Relaxed structures from a DFT study of interstitial H at the 1/2⟨111⟩ edge dislocation in Mo (Im-3m)

They can include metastable forms and reference structures, such as a clean host or a free molecule. Learned potentials proposed many of the starting structures, and made any amorphous part.

The defect in the dipole's cell (HMo609), relaxed in PBEsol with the first 424 atoms held:
610
Lattice="39.4671 0 0 0.48 30.9928 -2.5555 0 0 7.6665" pbc="T T T"
Mo 0.737 15.525 -1.279
Mo 19.166 15.548 -1.276
Mo 3.352 15.666 -1.283
Mo 16.553 15.688 -1.271
Mo 5.978 15.79 -1.285
Mo 13.926 15.808 -1.269
Mo 8.623 15.868 -1.281
Mo 11.278 15.875 -1.274
Mo 19.305 20.083 -1.265
Mo 3.249 20.169 -1.292
Mo 16.651 20.191 -1.264
Mo 5.921 20.255 -1.288
Mo 8.605 20.305 -1.281
Mo 11.294 20.31 -1.274
Mo 13.979 20.27 -1.267
Mo 19.516 24.539 -1.283
Mo 3.116 24.606 -1.279
Mo 16.776 24.633 -1.279
Mo 5.853 24.684 -1.278
Mo 8.585 24.732 -1.278
Mo 11.314 24.739 -1.277
Mo 14.043 24.704 -1.277
Mo 19.711 28.874 -1.284
Mo 2.982 28.958 -1.275
Mo 16.897 29.002 -1.282
Mo 5.782 29.067 -1.276
Mo 8.563 29.141 -1.276
Mo 14.105 29.103 -1.283
Mo 11.332 29.156 -1.281
Mo 7.921 9.15 -0.061
Mo 0.536 0.027 -0.001
Mo 17.433 0.123 -0.001
Mo 3.369 0.162 -0.002
Mo 6.193 0.287 -0.003
Mo 14.602 0.259 -0.001
Mo 8.998 0.365 -0.001
Mo 11.792 0.355 -0.001
Mo 26 4.092 0.002
Mo 28.751 4.053 -0.001
Mo 31.499 4.063 -0.003
Mo 34.255 4.121 -0.004
Mo 23.237 4.174 0.003
Mo 37.024 4.211 -0.005
Mo 0.342 4.321 -0.009
Mo 20.457 4.281 0.006
Mo 3.151 4.448 -0.015
Mo 17.654 4.41 0.012
Mo 6.005 4.602 -0.018
Mo 14.806 4.567 0.015
Mo 11.882 4.737 0
Mo 8.942 4.756 -0.001
Mo 26.061 8.509 -0.007
Mo 28.769 8.474 -0.003
Mo 31.477 8.481 0.001
Mo 34.185 8.527 0.005
Mo 23.36 8.578 -0.009
Mo 36.887 8.604 0.007
Mo 20.668 8.673 -0.008
Mo 39.581 8.703 0.005
Mo 2.783 8.817 0
Mo 17.996 8.785 -0.003
Mo 15.368 8.926 0.015
Mo 5.402 8.957 -0.021
Mo 10.372 9.237 0.008
Mo 26.12 12.958 -0.013
Mo 34.122 12.977 0.009
Mo 23.472 13.054 -0.015
Mo 36.768 13.08 0.011
Mo 20.845 13.179 -0.012
Mo 39.395 13.207 0.009
Mo 2.541 13.349 0.006
Mo 18.233 13.32 -0.008
Mo 5.145 13.5 0.004
Mo 15.631 13.474 -0.004
Mo 7.76 13.626 0.002
Mo 13.021 13.609 -0.001
Mo 10.391 13.67 0
Mo 20.969 17.727 0.007
Mo 2.426 17.883 -0.013
Mo 18.353 17.864 0.012
Mo 5.066 17.995 -0.012
Mo 15.719 17.981 0.014
Mo 7.724 18.072 -0.007
Mo 10.396 18.096 0.002
Mo 13.065 18.064 0.01
Mo 2.286 22.367 -0.008
Mo 15.813 22.448 0.007
Mo 18.508 22.36 0.006
Mo 4.986 22.452 -0.007
Mo 7.693 22.509 -0.004
Mo 10.401 22.529 0.001
Mo 13.109 22.507 0.004
Mo 2.124 26.756 0.004
Mo 18.688 26.756 -0.007
Mo 4.898 26.854 0.002
Mo 7.657 26.924 0.001
Mo 10.407 26.95 0
Mo 13.156 26.926 -0.003
Mo 15.914 26.857 -0.004
Mo 21.696 30.924 -0.001
Mo 38.594 30.931 -0.001
Mo 12.836 9.119 0.058
Mo 4.847 6.682 1.25
Mo 7.726 6.818 1.226
Mo 25.041 1.926 1.281
Mo 22.242 2.038 1.281
Mo 36.157 2.006 1.274
Mo 38.969 2.127 1.272
Mo 19.421 2.17 1.283
Mo 2.33 2.26 1.269
Mo 16.58 2.319 1.285
Mo 5.179 2.408 1.269
Mo 8.033 2.543 1.271
Mo 13.721 2.477 1.281
Mo 10.875 2.571 1.279
Mo 25.12 6.316 1.276
Mo 27.85 6.268 1.276
Mo 30.578 6.262 1.276
Mo 33.309 6.298 1.277
Mo 22.385 6.396 1.278
Mo 36.044 6.367 1.277
Mo 19.643 6.496 1.283
Mo 38.785 6.46 1.275
Mo 2.066 6.567 1.267
Mo 16.886 6.612 1.296
Mo 14.068 6.742 1.31
Mo 11.056 6.852 1.3
Mo 27.882 10.699 1.27
Mo 30.571 10.69 1.277
Mo 33.258 10.725 1.284
Mo 22.534 10.842 1.262
Mo 25.2 10.752 1.264
Mo 35.934 10.801 1.29
Mo 38.594 10.906 1.29
Mo 1.764 11.03 1.288
Mo 19.887 10.957 1.265
Mo 17.268 11.093 1.27
Mo 4.369 11.178 1.281
Mo 14.681 11.264 1.281
Mo 6.945 11.353 1.271
Mo 12.107 11.42 1.286
Mo 9.524 11.462 1.274
Mo 22.646 15.356 1.27
Mo 38.463 15.43 1.279
Mo 20.036 15.499 1.276
Mo 1.608 15.573 1.275
Mo 17.425 15.642 1.284
Mo 4.225 15.71 1.271
Mo 6.857 15.822 1.271
Mo 14.804 15.772 1.287
Mo 9.509 15.879 1.276
Mo 12.163 15.86 1.284
Mo 20.184 20.042 1.288
Mo 4.138 20.201 1.263
Mo 14.872 20.248 1.29
Mo 17.538 20.157 1.291
Mo 6.814 20.276 1.27
Mo 9.502 20.311 1.276
Mo 12.19 20.302 1.284
Mo 4.029 24.635 1.277
Mo 17.689 24.604 1.276
Mo 6.765 24.704 1.276
Mo 9.495 24.739 1.278
Mo 12.223 24.732 1.278
Mo 14.953 24.684 1.278
Mo 20.653 28.828 1.27
Mo 1.106 28.876 1.282
Mo 3.917 28.997 1.28
Mo 17.833 28.961 1.272
Mo 6.712 29.097 1.28
Mo 12.255 29.145 1.275
Mo 15.033 29.074 1.272
Mo 9.486 29.154 1.278
Mo 37.95 4.246 2.55
Mo 1.275 4.361 2.545
Mo 4.096 4.495 2.539
Mo 6.971 4.659 2.537
Mo 26.964 8.493 2.55
Mo 21.564 8.639 2.547
Mo 24.26 8.552 2.547
Mo 6.254 9.014 2.521
Mo 8.748 9.203 2.507
Mo 27.007 12.936 2.544
Mo 24.353 13.019 2.54
Mo 21.718 13.135 2.542
Mo 19.102 13.271 2.546
Mo 0.676 17.796 2.544
Mo 3.303 17.923 2.542
Mo 5.95 18.025 2.544
Mo 3.185 22.398 2.547
Mo 5.887 22.475 2.549
Mo 19.617 26.718 2.547
Mo 1.48 0.072 2.554
Mo 18.378 0.075 2.554
Mo 4.312 0.206 2.554
Mo 15.544 0.216 2.554
Mo 7.13 0.321 2.553
Mo 12.727 0.331 2.556
Mo 9.93 0.373 2.554
Mo 24.16 4.143 2.558
Mo 26.917 4.074 2.557
Mo 29.666 4.051 2.554
Mo 32.417 4.078 2.552
Mo 35.176 4.148 2.552
Mo 21.386 4.243 2.561
Mo 18.592 4.365 2.566
Mo 15.761 4.51 2.57
Mo 12.871 4.684 2.567
Mo 9.923 4.78 2.555
Mo 29.671 8.472 2.554
Mo 32.38 8.492 2.558
Mo 35.087 8.55 2.561
Mo 37.787 8.635 2.562
Mo 1.008 8.739 2.56
Mo 18.882 8.746 2.551
Mo 3.665 8.86 2.552
Mo 16.235 8.876 2.562
Mo 13.665 9.045 2.599
Mo 11.18 9.222 2.593
Mo 35.006 13.008 2.566
Mo 37.646 13.12 2.566
Mo 0.801 13.253 2.564
Mo 3.409 13.399 2.561
Mo 16.498 13.422 2.551
Mo 6.015 13.547 2.559
Mo 13.892 13.569 2.553
Mo 8.635 13.652 2.557
Mo 11.269 13.661 2.556
Mo 19.227 17.82 2.566
Mo 16.6 17.945 2.569
Mo 13.952 18.041 2.567
Mo 8.614 18.086 2.55
Mo 11.287 18.092 2.56
Mo 19.405 22.326 2.561
Mo 16.712 22.421 2.562
Mo 8.596 22.52 2.553
Mo 11.304 22.526 2.557
Mo 14.012 22.491 2.56
Mo 3.05 26.791 2.558
Mo 16.837 26.826 2.55
Mo 5.819 26.882 2.557
Mo 8.574 26.938 2.556
Mo 11.323 26.948 2.554
Mo 14.074 26.907 2.552
Mo 22.642 30.876 2.555
Mo 39.539 30.976 2.555
Mo 23.177 1.997 3.836
Mo 37.092 2.045 3.829
Mo 20.364 2.124 3.837
Mo 0.443 2.17 3.827
Mo 3.277 2.308 3.824
Mo 17.53 2.267 3.84
Mo 14.674 2.425 3.839
Mo 6.132 2.458 3.825
Mo 8.98 2.568 3.826
Mo 11.822 2.555 3.837
Mo 26.031 6.296 3.831
Mo 28.759 6.262 3.831
Mo 31.488 6.269 3.831
Mo 34.22 6.318 3.832
Mo 23.297 6.366 3.832
Mo 36.957 6.397 3.832
Mo 0.233 6.494 3.828
Mo 20.558 6.461 3.835
Mo 2.987 6.605 3.816
Mo 17.809 6.572 3.845
Mo 5.788 6.724 3.801
Mo 8.73 6.847 3.791
Mo 26.093 10.73 3.821
Mo 28.778 10.691 3.827
Mo 31.467 10.697 3.834
Mo 34.152 10.747 3.842
Mo 23.421 10.809 3.817
Mo 36.823 10.834 3.845
Mo 20.767 10.916 3.819
Mo 39.476 10.945 3.845
Mo 18.138 11.045 3.824
Mo 2.636 11.076 3.842
Mo 5.231 11.236 3.833
Mo 15.54 11.203 3.832
Mo 7.805 11.399 3.826
Mo 12.967 11.376 3.841
Mo 10.387 11.468 3.835
Mo 20.905 15.451 3.829
Mo 39.334 15.478 3.833
Mo 2.48 15.62 3.828
Mo 18.296 15.595 3.837
Mo 15.679 15.732 3.841
Mo 5.101 15.752 3.825
Mo 7.739 15.848 3.828
Mo 13.045 15.837 3.841
Mo 10.394 15.881 3.835
Mo 2.362 20.134 3.819
Mo 18.423 20.121 3.846
Mo 5.028 20.23 3.821
Mo 15.762 20.221 3.846
Mo 7.709 20.293 3.827
Mo 10.398 20.313 3.834
Mo 13.085 20.288 3.841
Mo 2.202 24.575 3.833
Mo 18.602 24.572 3.83
Mo 4.942 24.661 3.832
Mo 7.675 24.72 3.832
Mo 10.405 24.741 3.833
Mo 13.133 24.72 3.833
Mo 15.864 24.66 3.832
Mo 2.045 28.918 3.836
Mo 18.771 28.919 3.827
Mo 4.851 29.034 3.835
Mo 15.964 29.04 3.828
Mo 7.638 29.122 3.835
Mo 13.179 29.128 3.829
Mo 10.409 29.159 3.832
Mo 15.018 6.695 3.86
Mo 12.106 6.833 3.881
Mo 19.324 0.027 5.11
Mo 2.425 0.117 5.11
Mo 5.254 0.248 5.109
Mo 16.488 0.17 5.109
Mo 8.065 0.348 5.109
Mo 13.663 0.298 5.111
Mo 10.86 0.369 5.109
Mo 25.081 4.116 5.113
Mo 27.834 4.061 5.111
Mo 30.582 4.054 5.108
Mo 33.335 4.097 5.107
Mo 22.313 4.207 5.115
Mo 36.099 4.179 5.106
Mo 19.526 4.322 5.119
Mo 38.878 4.283 5.103
Mo 2.211 4.403 5.099
Mo 5.047 4.546 5.093
Mo 16.71 4.458 5.126
Mo 13.843 4.626 5.127
Mo 7.948 4.712 5.099
Mo 10.895 4.772 5.108
Mo 25.16 8.528 5.103
Mo 27.866 8.482 5.106
Mo 30.574 8.474 5.11
Mo 33.283 8.508 5.114
Mo 22.462 8.607 5.102
Mo 35.988 8.576 5.117
Mo 19.774 8.708 5.104
Mo 38.685 8.668 5.117
Mo 1.898 8.776 5.114
Mo 17.114 8.829 5.112
Mo 4.54 8.907 5.101
Mo 14.512 8.981 5.139
Mo 7.095 9.082 5.061
Mo 9.574 9.234 5.087
Mo 25.235 12.986 5.096
Mo 35.888 13.042 5.121
Mo 22.594 13.093 5.096
Mo 19.972 13.224 5.099
Mo 38.521 13.163 5.121
Mo 1.672 13.3 5.119
Mo 4.277 13.45 5.115
Mo 17.365 13.37 5.104
Mo 14.762 13.523 5.107
Mo 6.886 13.59 5.114
Mo 12.146 13.64 5.111
Mo 9.513 13.667 5.112
Mo 1.55 17.84 5.099
Mo 20.099 17.774 5.12
Mo 17.478 17.906 5.124
Mo 4.184 17.96 5.098
Mo 14.837 18.013 5.123
Mo 6.836 18.051 5.101
Mo 9.504 18.094 5.109
Mo 12.177 18.081 5.118
Mo 4.085 22.426 5.103
Mo 17.611 22.392 5.118
Mo 6.79 22.494 5.105
Mo 9.499 22.527 5.11
Mo 12.207 22.519 5.113
Mo 14.913 22.471 5.117
Mo 3.974 26.824 5.113
Mo 17.761 26.792 5.105
Mo 6.739 26.905 5.112
Mo 9.491 26.947 5.111
Mo 12.239 26.94 5.108
Mo 14.993 26.884 5.107
Mo 20.75 30.972 5.11
Mo 12.011 9.179 5.168
Mo 6.746 6.771 6.35
Mo 24.11 1.959 6.391
Mo 21.304 2.08 6.392
Mo 38.03 2.085 6.383
Mo 1.385 2.214 6.382
Mo 18.477 2.218 6.394
Mo 4.227 2.357 6.38
Mo 15.628 2.372 6.396
Mo 7.084 2.505 6.384
Mo 12.77 2.521 6.391
Mo 9.927 2.575 6.386
Mo 24.209 6.34 6.387
Mo 26.94 6.28 6.386
Mo 29.668 6.26 6.387
Mo 32.398 6.281 6.387
Mo 35.132 6.341 6.387
Mo 21.472 6.427 6.389
Mo 37.871 6.428 6.387
Mo 1.149 6.53 6.381
Mo 18.727 6.533 6.397
Mo 3.913 6.644 6.367
Mo 15.956 6.653 6.412
Mo 13.098 6.794 6.433
Mo 9.837 6.851 6.375
Mo 26.987 10.712 6.378
Mo 29.674 10.688 6.385
Mo 32.363 10.709 6.392
Mo 24.31 10.779 6.374
Mo 35.044 10.772 6.399
Mo 21.649 10.878 6.373
Mo 37.71 10.868 6.401
Mo 0.888 10.987 6.401
Mo 19.011 11 6.377
Mo 3.505 11.125 6.396
Mo 16.403 11.146 6.383
Mo 6.089 11.297 6.385
Mo 13.826 11.325 6.396
Mo 8.665 11.438 6.381
Mo 11.248 11.452 6.396
Mo 21.775 15.403 6.383
Mo 29.682 19.523 -1.281
Mo 27.101 19.62 -1.287
Mo 32.264 19.607 -1.269
Mo 24.529 19.795 -1.277
Mo 34.839 19.769 -1.282
Mo 37.435 19.927 -1.289
Mo 21.932 19.953 -1.269
Mo 0.596 20.057 -1.292
Mo 27.962 24.165 -1.33
Mo 25.057 24.305 -1.306
Mo 22.264 24.427 -1.293
Mo 37.09 24.399 -1.264
Mo 39.842 24.508 -1.276
Mo 28.253 28.445 -1.284
Mo 31.095 28.437 -1.274
Mo 25.401 28.575 -1.285
Mo 33.948 28.551 -1.273
Mo 22.545 28.732 -1.286
Mo 36.801 28.698 -1.271
Mo 39.633 28.834 -1.273
Mo 31.369 24.156 -1.234
Mo 34.293 24.283 -1.25
Mo 28.785 12.908 -0.007
Mo 31.459 12.915 0.003
Mo 28.801 17.335 -0.002
Mo 31.437 17.345 -0.004
Mo 26.176 17.427 0
Mo 34.057 17.456 -0.006
Mo 23.572 17.575 0.003
Mo 36.663 17.604 -0.007
Mo 39.271 17.75 -0.01
Mo 28.886 21.766 -0.042
Mo 31.322 21.792 0.04
Mo 26.404 21.952 -0.045
Mo 33.817 21.99 0.03
Mo 23.835 22.123 -0.009
Mo 36.408 22.144 0.001
Mo 21.189 22.253 0.003
Mo 39.065 22.263 -0.007
Mo 30.159 26.22 -0.003
Mo 27.203 26.318 -0.015
Mo 33.116 26.359 0.011
Mo 24.312 26.49 -0.017
Mo 35.984 26.512 0.014
Mo 21.482 26.635 -0.013
Mo 38.802 26.642 0.008
Mo 30.145 30.628 -0.001
Mo 27.348 30.668 -0.003
Mo 32.945 30.684 0.001
Mo 24.531 30.783 -0.001
Mo 35.764 30.799 0
Mo 28.964 24.138 1.242
Mo 26.001 24.258 1.242
Mo 30.587 1.848 1.276
Mo 27.819 1.855 1.279
Mo 33.363 1.906 1.274
Mo 27.908 15.138 1.27
Mo 30.564 15.119 1.277
Mo 25.266 15.225 1.267
Mo 33.216 15.179 1.283
Mo 35.846 15.293 1.283
Mo 30.546 19.53 1.279
Mo 27.958 19.57 1.266
Mo 33.127 19.649 1.283
Mo 25.387 19.732 1.273
Mo 35.702 19.826 1.272
Mo 22.802 19.905 1.284
Mo 38.309 19.973 1.265
Mo 1.478 20.097 1.263
Mo 32.398 24.192 1.317
Mo 35.236 24.323 1.301
Mo 23.186 24.387 1.258
Mo 38.011 24.436 1.286
Mo 1.288 24.542 1.278
Mo 20.43 24.503 1.271
Mo 29.2 28.429 1.273
Mo 26.356 28.521 1.273
Mo 32.043 28.462 1.281
Mo 34.9 28.6 1.285
Mo 23.495 28.68 1.269
Mo 37.747 28.745 1.284
H 30.659 23.373 2.086
Mo 34.927 17.504 2.55
Mo 37.531 17.654 2.547
Mo 29.678 21.719 2.546
Mo 27.224 21.874 2.496
Mo 24.699 22.072 2.538
Mo 0.493 22.299 2.548
Mo 25.268 26.434 2.538
Mo 22.42 26.589 2.541
Mo 29.677 12.903 2.552
Mo 32.349 12.93 2.561
Mo 29.679 17.326 2.553
Mo 27.048 17.385 2.554
Mo 32.313 17.374 2.552
Mo 24.439 17.523 2.557
Mo 21.838 17.678 2.562
Mo 32.154 21.842 2.614
Mo 34.672 22.046 2.573
Mo 22.074 22.214 2.556
Mo 37.29 22.187 2.552
Mo 28.199 26.258 2.559
Mo 31.139 26.261 2.554
Mo 34.078 26.41 2.573
Mo 36.928 26.557 2.568
Mo 39.734 26.682 2.562
Mo 28.283 30.644 2.554
Mo 31.076 30.637 2.555
Mo 25.473 30.74 2.554
Mo 33.882 30.718 2.556
Mo 36.708 30.843 2.555
Mo 28.742 1.844 3.833
Mo 25.969 1.896 3.836
Mo 31.51 1.861 3.83
Mo 34.292 1.936 3.83
Mo 28.793 15.122 3.828
Mo 31.449 15.132 3.835
Mo 26.144 15.19 3.823
Mo 34.094 15.213 3.84
Mo 23.518 15.31 3.824
Mo 36.72 15.338 3.837
Mo 28.818 19.536 3.828
Mo 31.405 19.556 3.842
Mo 26.241 19.669 3.825
Mo 33.979 19.71 3.835
Mo 23.666 19.851 3.837
Mo 36.566 19.879 3.824
Mo 21.06 19.998 3.843
Mo 39.184 20.016 3.819
Mo 26.973 24.204 3.784
Mo 24.118 24.347 3.808
Mo 21.345 24.466 3.824
Mo 38.927 24.473 3.838
Mo 30.151 28.427 3.835
Mo 27.306 28.478 3.828
Mo 32.993 28.501 3.837
Mo 24.447 28.627 3.825
Mo 35.852 28.65 3.84
Mo 21.598 28.781 3.825
Mo 38.691 28.79 3.839
Mo 30.302 24.145 3.877
Mo 33.351 24.234 3.872
Mo 36.167 24.361 3.852
Mo 27.895 12.918 5.101
Mo 30.568 12.906 5.111
Mo 33.236 12.95 5.119
Mo 30.558 17.331 5.109
Mo 27.922 17.353 5.11
Mo 33.186 17.41 5.107
Mo 25.307 17.474 5.113
Mo 22.705 17.627 5.115
Mo 35.794 17.554 5.105
Mo 38.4 17.703 5.101
Mo 28.055 21.817 5.05
Mo 30.487 21.759 5.134
Mo 25.556 22.017 5.083
Mo 35.532 22.097 5.118
Mo 22.957 22.17 5.108
Mo 38.175 22.226 5.106
Mo 1.389 22.334 5.103
Mo 20.298 22.29 5.116
Mo 29.185 26.226 5.118
Mo 32.136 26.296 5.123
Mo 26.232 26.374 5.092
Mo 23.364 26.541 5.094
Mo 35.034 26.463 5.125
Mo 37.867 26.601 5.122
Mo 1.197 26.72 5.116
Mo 20.548 26.677 5.101
Mo 29.214 30.631 5.11
Mo 26.411 30.701 5.109
Mo 32.009 30.655 5.112
Mo 23.586 30.829 5.11
Mo 34.822 30.758 5.111
Mo 37.652 30.887 5.111
Mo 32.972 21.927 5.155
Mo 29.664 1.842 6.388
Mo 26.895 1.873 6.391
Mo 32.435 1.881 6.385
Mo 35.223 1.97 6.385
Mo 29.678 15.116 6.386
Mo 27.026 15.161 6.379
Mo 32.333 15.153 6.393
Mo 24.391 15.265 6.378
Mo 34.971 15.251 6.395
Mo 37.592 15.384 6.392
